Relaxed structures: SrCuO2

Hydrostatic pressure was applied to SrCuO2. The atoms and the lattice relaxed at each pressure.

SrCuO2 (P4/mmm), relaxed in OFR2 (VASP):
{"group": "P4/mmm", "cell": {"a": 3.898, "c": 3.437}, "sites": [["Cu", "1b", 0, 0, 0.5], ["O", "2e", 0, 0.5, 0.5], ["Sr", "1c", 0.5, 0.5, 0]]}

SrCuO2 (P4/mmm), relaxed in r2SCAN+rVV10 (VASP):
{"group": "P4/mmm", "cell": {"a": 3.906, "c": 3.432}, "sites": [["Cu", "1b", 0, 0, 0.5], ["O", "2e", 0, 0.5, 0.5], ["Sr", "1c", 0.5, 0.5, 0]]}

SrCuO2 (P4/mmm), relaxed in HSE12s+SOC (our DFT code):
{"group": "P4/mmm", "cell": {"a": 3.905, "c": 3.418}, "sites": [["Cu", "1b", 0, 0, 0.5], ["O", "2e", 0, 0.5, 0.5], ["Sr", "1c", 0.5, 0.5, 0]]}

SrCuO2 (P4/mmm), at 2 GPa, relaxed in r2SCAN (our DFT code):
{"group": "P4/mmm", "cell": {"a": 3.891, "c": 3.418}, "sites": [["Cu", "1b", 0, 0, 0.5], ["O", "2e", 0, 0.5, 0.5], ["Sr", "1c", 0.5, 0.5, 0]]}

SrCuO2 (P4/mmm), at 2 GPa, relaxed in PBEsol (our DFT code):
{"group": "P4/mmm", "cell": {"a": 3.87, "c": 3.396}, "sites": [["Cu", "1b", 0, 0, 0.5], ["O", "2e", 0, 0.5, 0.5], ["Sr", "1c", 0.5, 0.5, 0]]}

SrCuO2 (P4/mmm), at 2 GPa, relaxed in optB88-vdW (VASP):
{"group": "P4/mmm", "cell": {"a": 3.93, "c": 3.417}, "sites": [["Cu", "1b", 0, 0, 0.5], ["O", "2e", 0, 0.5, 0.5], ["Sr", "1c", 0.5, 0.5, 0]]}

SrCuO2 (P4/mmm), at 2 GPa, relaxed in OFR2 (VASP):
{"group": "P4/mmm", "cell": {"a": 3.883, "c": 3.407}, "sites": [["Cu", "1b", 0, 0, 0.5], ["O", "2e", 0, 0.5, 0.5], ["Sr", "1c", 0.5, 0.5, 0]]}

SrCuO2 (P4/mmm), at 2 GPa, relaxed in HSE06 (our DFT code):
{"group": "P4/mmm", "cell": {"a": 3.901, "c": 3.409}, "sites": [["Cu", "1b", 0, 0, 0.5], ["O", "2e", 0, 0.5, 0.5], ["Sr", "1c", 0.5, 0.5, 0]]}

SrCuO2 (P4/mmm), at 2 GPa, relaxed in HSE12s+SOC (our DFT code):
{"group": "P4/mmm", "cell": {"a": 3.89, "c": 3.39}, "sites": [["Cu", "1b", 0, 0, 0.5], ["O", "2e", 0, 0.5, 0.5], ["Sr", "1c", 0.5, 0.5, 0]]}

SrCuO2 (P4/mmm), at 4 GPa, relaxed in r2SCAN (our DFT code):
{"group": "P4/mmm", "cell": {"a": 3.878, "c": 3.39}, "sites": [["Cu", "1b", 0, 0, 0.5], ["O", "2e", 0, 0.5, 0.5], ["Sr", "1c", 0.5, 0.5, 0]]}

SrCuO2 (P4/mmm), at 4 GPa, relaxed in PBEsol (our DFT code):
{"group": "P4/mmm", "cell": {"a": 3.857, "c": 3.366}, "sites": [["Cu", "1b", 0, 0, 0.5], ["O", "2e", 0, 0.5, 0.5], ["Sr", "1c", 0.5, 0.5, 0]]}

SrCuO2 (P4/mmm), at 4 GPa, relaxed in optB88-vdW (VASP):
{"group": "P4/mmm", "cell": {"a": 3.915, "c": 3.388}, "sites": [["Cu", "1b", 0, 0, 0.5], ["O", "2e", 0, 0.5, 0.5], ["Sr", "1c", 0.5, 0.5, 0]]}

SrCuO2 (P4/mmm), at 4 GPa, relaxed in OFR2 (VASP):
{"group": "P4/mmm", "cell": {"a": 3.87, "c": 3.379}, "sites": [["Cu", "1b", 0, 0, 0.5], ["O", "2e", 0, 0.5, 0.5], ["Sr", "1c", 0.5, 0.5, 0]]}

SrCuO2 (P4/mmm), at 4 GPa, relaxed in HSE06 (our DFT code):
{"group": "P4/mmm", "cell": {"a": 3.886, "c": 3.38}, "sites": [["Cu", "1b", 0, 0, 0.5], ["O", "2e", 0, 0.5, 0.5], ["Sr", "1c", 0.5, 0.5, 0]]}

SrCuO2 (P4/mmm), at 4 GPa, relaxed in HSE12s+SOC (our DFT code):
{"group": "P4/mmm", "cell": {"a": 3.876, "c": 3.363}, "sites": [["Cu", "1b", 0, 0, 0.5], ["O", "2e", 0, 0.5, 0.5], ["Sr", "1c", 0.5, 0.5, 0]]}

SrCuO2 (P4/mmm), at 8 GPa, relaxed in r2SCAN (our DFT code):
{"group": "P4/mmm", "cell": {"a": 3.853, "c": 3.339}, "sites": [["Cu", "1b", 0, 0, 0.5], ["O", "2e", 0, 0.5, 0.5], ["Sr", "1c", 0.5, 0.5, 0]]}

SrCuO2 (P4/mmm), at 8 GPa, relaxed in PBEsol (our DFT code):
{"group": "P4/mmm", "cell": {"a": 3.833, "c": 3.314}, "sites": [["Cu", "1b", 0, 0, 0.5], ["O", "2e", 0, 0.5, 0.5], ["Sr", "1c", 0.5, 0.5, 0]]}

SrCuO2 (P4/mmm), at 8 GPa, relaxed in optB88-vdW (VASP):
{"group": "P4/mmm", "cell": {"a": 3.888, "c": 3.336}, "sites": [["Cu", "1b", 0, 0, 0.5], ["O", "2e", 0, 0.5, 0.5], ["Sr", "1c", 0.5, 0.5, 0]]}

SrCuO2 (P4/mmm), at 8 GPa, relaxed in OFR2 (VASP):
{"group": "P4/mmm", "cell": {"a": 3.846, "c": 3.326}, "sites": [["Cu", "1b", 0, 0, 0.5], ["O", "2e", 0, 0.5, 0.5], ["Sr", "1c", 0.5, 0.5, 0]]}

SrCuO2 (P4/mmm), at 8 GPa, relaxed in r2SCAN+rVV10 (VASP):
{"group": "P4/mmm", "cell": {"a": 3.854, "c": 3.325}, "sites": [["Cu", "1b", 0, 0, 0.5], ["O", "2e", 0, 0.5, 0.5], ["Sr", "1c", 0.5, 0.5, 0]]}

SrCuO2 (P4/mmm), at 8 GPa, relaxed in HSE06 (our DFT code):
{"group": "P4/mmm", "cell": {"a": 3.86, "c": 3.328}, "sites": [["Cu", "1b", 0, 0, 0.5], ["O", "2e", 0, 0.5, 0.5], ["Sr", "1c", 0.5, 0.5, 0]]}

SrCuO2 (P4/mmm), at 8 GPa, relaxed in HSE12s+SOC (our DFT code):
{"group": "P4/mmm", "cell": {"a": 3.851, "c": 3.313}, "sites": [["Cu", "1b", 0, 0, 0.5], ["O", "2e", 0, 0.5, 0.5], ["Sr", "1c", 0.5, 0.5, 0]]}
